Relaxed crystal structures

Zn15TcO16 (Cm), relaxed in r2SCAN:
{"group": "Cm", "cell": {"a": 10.547, "b": 12.985, "c": 7.703, "beta": 133.07}, "sites": [["Zn", "2a", 0, 0, 0], ["Zn", "2a", 0.0749, 0, 0.6617], ["Zn", "2a", 0.4866, 0, 0.0014], ["Zn", "4b", 0.0731, 0.2512, 0.6629], ["Zn", "4b", 0.2292, 0.1289, 0.4887], ["Zn", "4b", 0.2451, 0.3747, 0.4941], ["Zn", "4b", 0.3226, 0.1272, 0.1597], ["Zn", "4b", 0.3235, 0.3741, 0.1622], ["Zn", "4b", 0.4893, 0.2491, 0.9933], ["Tc", "2a", 0.5633, 0, 0.6687], ["O", "2a", 0.2977, 0, 0.998], ["O", "2a", 0.3566, 0, 0.6576], ["O", "2a", 0.8243, 0, 0.0208], ["O", "2a", 0.8858, 0, 0.6632], ["O", "4b", 0.0462, 0.1262, 0.4961], ["O", "4b", 0.0531, 0.3677, 0.4828], ["O", "4b", 0.1334, 0.376, 0.158], ["O", "4b", 0.1366, 0.1274, 0.1632], ["O", "4b", 0.3008, 0.2511, 0.992], ["O", "4b", 0.3846, 0.2486, 0.6613]]}

Zn15PtO16 (Cm), relaxed in r2SCAN:
{"group": "Cm", "cell": {"a": 10.606, "b": 12.727, "c": 7.76, "beta": 132.94}, "sites": [["Zn", "2a", 0, 0, 0], ["Zn", "2a", 0.0938, 0, 0.6676], ["Zn", "2a", 0.5077, 0, 0.029], ["Zn", "4b", 0.0857, 0.2599, 0.673], ["Zn", "4b", 0.2294, 0.1316, 0.4796], ["Zn", "4b", 0.2649, 0.3782, 0.5097], ["Zn", "4b", 0.3296, 0.1247, 0.1661], ["Zn", "4b", 0.3325, 0.3758, 0.1679], ["Zn", "4b", 0.4947, 0.2468, 0.995], ["Pt", "2a", 0.4962, 0, 0.594], ["O", "2a", 0.3098, 0, 0.0017], ["O", "2a", 0.3633, 0, 0.6837], ["O", "2a", 0.8474, 0, 0.0489], ["O", "2a", 0.9124, 0, 0.6798], ["O", "4b", 0.0585, 0.1335, 0.5048], ["O", "4b", 0.0702, 0.3857, 0.4953], ["O", "4b", 0.1432, 0.1298, 0.1637], ["O", "4b", 0.1494, 0.3742, 0.1759], ["O", "4b", 0.3102, 0.2496, 0.9989], ["O", "4b", 0.3959, 0.2469, 0.6681]]}

Zn15PtO16 (Cm), relaxed in r2SCAN:
{"group": "Cm", "cell": {"a": 10.529, "b": 12.975, "c": 7.691, "beta": 132.79}, "sites": [["Zn", "2a", 0, 0, 0], ["Zn", "2a", 0.0861, 0, 0.6643], ["Zn", "2a", 0.5039, 0, 0.0087], ["Zn", "4b", 0.0858, 0.2507, 0.6744], ["Zn", "4b", 0.2345, 0.129, 0.485], ["Zn", "4b", 0.2607, 0.3747, 0.503], ["Zn", "4b", 0.3286, 0.1241, 0.1608], ["Zn", "4b", 0.3324, 0.3756, 0.1646], ["Zn", "4b", 0.4973, 0.2481, 0.9977], ["Pt", "2a", 0.5274, 0, 0.5968], ["O", "2a", 0.3101, 0, -0.0031], ["O", "2a", 0.3697, 0, 0.6633], ["O", "2a", 0.8414, 0, 0.0425], ["O", "2a", 0.8981, 0, 0.6682], ["O", "4b", 0.0576, 0.128, 0.5035], ["O", "4b", 0.0644, 0.3667, 0.4881], ["O", "4b", 0.1421, 0.128, 0.1616], ["O", "4b", 0.1443, 0.375, 0.1667], ["O", "4b", 0.3106, 0.2498, 1.0001], ["O", "4b", 0.3936, 0.2469, 0.6655]]}

Zn15OsO16 (P1), relaxed in r2SCAN:
{"group": "P1", "cell": {"a": 7.808, "b": 8.265, "c": 7.584, "alpha": 64.94, "beta": 94.57, "gamma": 65.39}, "sites": [["Os", "1a", 0.4656, 0.3082, 0.2231], ["Zn", "1a", 0.4165, 0.0068, 0.0849], ["Zn", "1a", 0.9544, 0.255, 0.7771], ["Zn", "1a", 0.9265, -0.0076, 0.5832], ["Zn", "1a", 0.1837, 0.7864, 0.0526], ["Zn", "1a", 0.1348, 0.507, 0.805], ["Zn", "1a", 0.6916, 0.75, 0.5468], ["Zn", "1a", 0.6664, 0.5047, 0.3162], ["Zn", "1a", 0.823, 0.0225, 0.1625], ["Zn", "1a", 0.7964, 0.7584, 0.9563], ["Zn", "1a", 0.3394, -0.0072, 0.6748], ["Zn", "1a", 0.2935, 0.7466, 0.4697], ["Zn", "1a", 0.6025, 0.4722, 0.945], ["Zn", "1a", 0.5332, 0.2517, 0.7003], ["Zn", "1a", 0.0771, 0.5009, 0.4063], ["Zn", "1a", 0.0574, 0.2478, 0.2131], ["O", "1a", 0.1475, 0.2429, 0.9764], ["O", "1a", 0.6031, 0.0146, 0.2848], ["O", "1a", 0.6526, 0.2359, 0.4753], ["O", "1a", 0.1076, -0.0007, 0.7715], ["O", "1a", 0.8851, 0.7574, 0.7197], ["O", "1a", 0.2417, 0.5386, 0.0292], ["O", "1a", 0.4039, 0.7509, 0.2392], ["O", "1a", 0.8462, 0.5117, 0.512], ["O", "1a", 0.5272, -0.0038, 0.8652], ["O", "1a", 0.9657, 0.7697, 0.1543], ["O", "1a", 0.0314, -0.0022, 0.356], ["O", "1a", 0.4841, 0.7322, 0.6715], ["O", "1a", 0.2706, 0.4973, 0.6034], ["O", "1a", 0.7354, 0.2479, 0.8775], ["O", "1a", 0.7978, 0.4991, 0.1069], ["O", "1a", 0.2333, 0.2431, 0.4136]]}

Zn15OsO16 (P1), relaxed in r2SCAN:
{"group": "P1", "cell": {"a": 7.668, "b": 8.321, "c": 7.72, "alpha": 64.68, "beta": 93.38, "gamma": 64.42}, "sites": [["Os", "1a", 0.4768, 0.3185, 0.2702], ["Zn", "1a", 0.4118, 0.0083, 0.0866], ["Zn", "1a", 0.9524, 0.2516, 0.785], ["Zn", "1a", 0.9352, -0.0164, 0.5948], ["Zn", "1a", 0.2039, 0.7584, 0.0477], ["Zn", "1a", 0.1429, 0.5014, 0.8155], ["Zn", "1a", 0.6985, 0.7598, 0.5341], ["Zn", "1a", 0.6696, 0.509, 0.3305], ["Zn", "1a", 0.8256, 0.0095, 0.1727], ["Zn", "1a", 0.7895, 0.758, 0.9572], ["Zn", "1a", 0.3367, 0.0027, 0.6643], ["Zn", "1a", 0.2935, 0.7478, 0.4633], ["Zn", "1a", 0.5904, 0.5008, 0.9198], ["Zn", "1a", 0.5341, 0.2505, 0.7258], ["Zn", "1a", 0.0872, 0.5009, 0.4063], ["Zn", "1a", 0.0474, 0.2478, 0.2109], ["O", "1a", 0.1378, 0.25, 0.9767], ["O", "1a", 0.5953, 0.01, 0.2733], ["O", "1a", 0.6674, 0.2296, 0.5175], ["O", "1a", 0.1115, -0.0035, 0.777], ["O", "1a", 0.8866, 0.754, 0.7273], ["O", "1a", 0.327, 0.52, -0.0133], ["O", "1a", 0.3977, 0.7549, 0.2337], ["O", "1a", 0.8568, 0.5033, 0.5201], ["O", "1a", 0.5172, 0.0008, 0.8606], ["O", "1a", 0.9725, 0.7607, 0.1458], ["O", "1a", 0.0253, -0.0013, 0.3593], ["O", "1a", 0.481, 0.7463, 0.6526], ["O", "1a", 0.2674, 0.5016, 0.6016], ["O", "1a", 0.7299, 0.2512, 0.9], ["O", "1a", 0.7784, 0.503, 0.1062], ["O", "1a", 0.2365, 0.2457, 0.3964]]}

Zn15NbO16 (Cm), relaxed in r2SCAN:
{"group": "Cm", "cell": {"a": 10.911, "b": 12.912, "c": 7.806, "beta": 134.25}, "sites": [["Zn", "2a", 0, 0, 0], ["Zn", "2a", 0.0517, 0, 0.7145], ["Zn", "2a", 0.4818, 0, 0.0588], ["Zn", "4b", 0.0579, 0.2407, 0.7228], ["Zn", "4b", 0.2233, 0.1286, 0.5389], ["Zn", "4b", 0.2806, 0.3889, 0.572], ["Zn", "4b", 0.2942, 0.1259, 0.1932], ["Zn", "4b", 0.3114, 0.3685, 0.2317], ["Zn", "4b", 0.4727, 0.2499, 0.052], ["Nb", "2a", 0.5645, 0, 0.7154], ["O", "2a", 0.2993, 0, 0.0549], ["O", "2a", 0.3762, 0, 0.7153], ["O", "2a", 0.7427, 0, 0.05], ["O", "2a", 0.7456, 0, 0.7123], ["O", "4b", 0.047, 0.1251, 0.5478], ["O", "4b", 0.1146, 0.1228, 0.2033], ["O", "4b", 0.1237, 0.3731, 0.2254], ["O", "4b", 0.2876, 0.2521, 0.048], ["O", "4b", 0.3714, 0.2522, 0.7196], ["O", "4b", 0.4917, 0.1261, 0.5473]]}

Zn15RhO16 (Cm), relaxed in r2SCAN:
{"group": "Cm", "cell": {"a": 10.479, "b": 12.998, "c": 7.69, "beta": 132.92}, "sites": [["Zn", "2a", 0, 0, 0], ["Zn", "2a", 0.0785, 0, 0.6635], ["Zn", "2a", 0.4929, 0, 0.9997], ["Zn", "4b", 0.0772, 0.2499, 0.6639], ["Zn", "4b", 0.2394, 0.1267, 0.4938], ["Zn", "4b", 0.2475, 0.3744, 0.4953], ["Zn", "4b", 0.325, 0.1265, 0.1586], ["Zn", "4b", 0.3287, 0.3738, 0.1658], ["Zn", "4b", 0.4936, 0.2495, 0.9954], ["Rh", "2a", 0.5776, 0, 0.6642], ["O", "2a", 0.3026, 0, 0.9984], ["O", "2a", 0.3713, 0, 0.6619], ["O", "2a", 0.8235, 0, 0.0219], ["O", "2a", 0.8878, 0, 0.6641], ["O", "4b", 0.0528, 0.1252, 0.4986], ["O", "4b", 0.0537, 0.3662, 0.4824], ["O", "4b", 0.1373, 0.3754, 0.1607], ["O", "4b", 0.1389, 0.1264, 0.1639], ["O", "4b", 0.3037, 0.2512, 0.9937], ["O", "4b", 0.3885, 0.2491, 0.6635]]}

Zn15RuO16 (P1), relaxed in r2SCAN:
{"group": "P1", "cell": {"a": 7.671, "b": 8.403, "c": 7.721, "alpha": 63.93, "beta": 93.58, "gamma": 64.49}, "sites": [["Ru", "1a", 0.5157, 0.2078, 0.3222], ["Zn", "1a", 0.4048, -0.0015, 0.0719], ["Zn", "1a", 0.9571, 0.2479, 0.7902], ["Zn", "1a", 0.9274, -0.0041, 0.5905], ["Zn", "1a", 0.2118, 0.7422, 0.0441], ["Zn", "1a", 0.1651, 0.4985, 0.836], ["Zn", "1a", 0.7119, 0.7434, 0.5481], ["Zn", "1a", 0.6713, 0.5114, 0.3315], ["Zn", "1a", 0.8418, -0.0052, 0.1678], ["Zn", "1a", 0.7919, 0.7521, 0.9578], ["Zn", "1a", 0.3359, 0.0003, 0.6617], ["Zn", "1a", 0.2928, 0.7484, 0.4607], ["Zn", "1a", 0.5831, 0.4993, 0.9213], ["Zn", "1a", 0.5394, 0.252, 0.7214], ["Zn", "1a", 0.0882, 0.4977, 0.4164], ["Zn", "1a", 0.041, 0.2522, 0.207], ["O", "1a", 0.1436, 0.2503, 0.9793], ["O", "1a", 0.6109, -0.0242, 0.2616], ["O", "1a", 0.6644, 0.2586, 0.5038], ["O", "1a", 0.1122, -0.0028, 0.7774], ["O", "1a", 0.8961, 0.753, 0.7296], ["O", "1a", 0.3519, 0.5026, 0.017], ["O", "1a", 0.3945, 0.7472, 0.2322], ["O", "1a", 0.8611, 0.5002, 0.5258], ["O", "1a", 0.5216, 0.0015, 0.8515], ["O", "1a", 0.9815, 0.7496, 0.1465], ["O", "1a", 0.0227, 0, 0.3575], ["O", "1a", 0.4813, 0.7482, 0.648], ["O", "1a", 0.2704, 0.5009, 0.6072], ["O", "1a", 0.7327, 0.2503, 0.9034], ["O", "1a", 0.7711, 0.5035, 0.1053], ["O", "1a", 0.2237, 0.2525, 0.3961]]}

Zn15PdO16 (P1), relaxed in r2SCAN:
{"group": "P1", "cell": {"a": 7.71, "b": 8.311, "c": 7.699, "alpha": 64.3, "beta": 95.22, "gamma": 65.72}, "sites": [["Pd", "1a", 0.4465, 0.2239, 0.3003], ["Zn", "1a", 0.4197, -0.0045, 0.0807], ["Zn", "1a", 0.9615, 0.2456, 0.7949], ["Zn", "1a", 0.9174, -0.0013, 0.583], ["Zn", "1a", 0.2129, 0.7413, 0.0466], ["Zn", "1a", 0.1648, 0.5, 0.8332], ["Zn", "1a", 0.7077, 0.7483, 0.544], ["Zn", "1a", 0.666, 0.4985, 0.3333], ["Zn", "1a", 0.8451, -0.0009, 0.1598], ["Zn", "1a", 0.7896, 0.7532, 0.956], ["Zn", "1a", 0.3271, 0.0005, 0.6698], ["Zn", "1a", 0.2921, 0.7523, 0.4568], ["Zn", "1a", 0.5824, 0.5006, 0.9139], ["Zn", "1a", 0.5382, 0.2537, 0.7056], ["Zn", "1a", 0.0693, 0.5145, 0.4199], ["Zn", "1a", 0.033, 0.256, 0.2074], ["O", "1a", 0.1534, 0.2442, 0.9914], ["O", "1a", 0.6344, -0.0266, 0.2651], ["O", "1a", 0.6529, 0.2454, 0.4887], ["O", "1a", 0.1062, -0.003, 0.7787], ["O", "1a", 0.8991, 0.747, 0.7348], ["O", "1a", 0.3578, 0.5038, 0.016], ["O", "1a", 0.3998, 0.7461, 0.2355], ["O", "1a", 0.8513, 0.5003, 0.5288], ["O", "1a", 0.5226, 0.0005, 0.8543], ["O", "1a", 0.9857, 0.7494, 0.1445], ["O", "1a", 0.0256, -0.0016, 0.3597], ["O", "1a", 0.4795, 0.7577, 0.6451], ["O", "1a", 0.273, 0.5015, 0.6101], ["O", "1a", 0.7318, 0.2552, 0.8938], ["O", "1a", 0.7678, 0.5035, 0.1055], ["O", "1a", 0.1959, 0.265, 0.4113]]}

Zn15MoO16 (Cm), relaxed in r2SCAN:
{"group": "Cm", "cell": {"a": 10.551, "b": 13.018, "c": 7.707, "beta": 132.95}, "sites": [["Zn", "2a", 0, 0, 0], ["Zn", "2a", 0.0856, 0, 0.665], ["Zn", "2a", 0.5101, 0, 0.0135], ["Zn", "4b", 0.0016, 0.252, 0.0004], ["Zn", "4b", 0.0921, 0.2443, 0.6783], ["Zn", "4b", 0.2432, 0.1279, 0.49], ["Zn", "4b", 0.2664, 0.3724, 0.5031], ["Zn", "4b", 0.3299, 0.1216, 0.162], ["Zn", "4b", 0.3351, 0.3753, 0.1621], ["Mo", "2a", 0.5512, 0, 0.6091], ["O", "2a", 0.3139, 0, 0.9929], ["O", "2a", 0.3997, 0, 0.6707], ["O", "2a", 0.8084, 0, 0.9932], ["O", "2a", 0.8968, 0, 0.6668], ["O", "4b", 0.0614, 0.1249, 0.4977], ["O", "4b", 0.0745, 0.3701, 0.5077], ["O", "4b", 0.1421, 0.1261, 0.1621], ["O", "4b", 0.1495, 0.3747, 0.1685], ["O", "4b", 0.3164, 0.2473, 0.0063], ["O", "4b", 0.3997, 0.2461, 0.6681]]}

Zn15RhO16 (Cm), relaxed in r2SCANh:
{"group": "Cm", "cell": {"a": 10.445, "b": 12.986, "c": 7.675, "beta": 132.86}, "sites": [["Zn", "2a", 0, 0, 0], ["Zn", "2a", 0.0781, 0, 0.6633], ["Zn", "2a", 0.4924, 0, 0.9991], ["Zn", "4b", 0.077, 0.2497, 0.6633], ["Zn", "4b", 0.2393, 0.1265, 0.4936], ["Zn", "4b", 0.2472, 0.3742, 0.4947], ["Zn", "4b", 0.3247, 0.1267, 0.158], ["Zn", "4b", 0.3287, 0.3739, 0.1657], ["Zn", "4b", 0.4934, 0.2496, 0.9951], ["Rh", "2a", 0.5778, 0, 0.6634], ["O", "2a", 0.302, 0, 0.9981], ["O", "2a", 0.3714, 0, 0.6617], ["O", "2a", 0.8226, 0, 0.0211], ["O", "2a", 0.8868, 0, 0.6636], ["O", "4b", 0.0523, 0.1251, 0.4984], ["O", "4b", 0.0531, 0.3662, 0.482], ["O", "4b", 0.1367, 0.3754, 0.1601], ["O", "4b", 0.1385, 0.1264, 0.1637], ["O", "4b", 0.3031, 0.2514, 0.9931], ["O", "4b", 0.388, 0.2491, 0.6631]]}
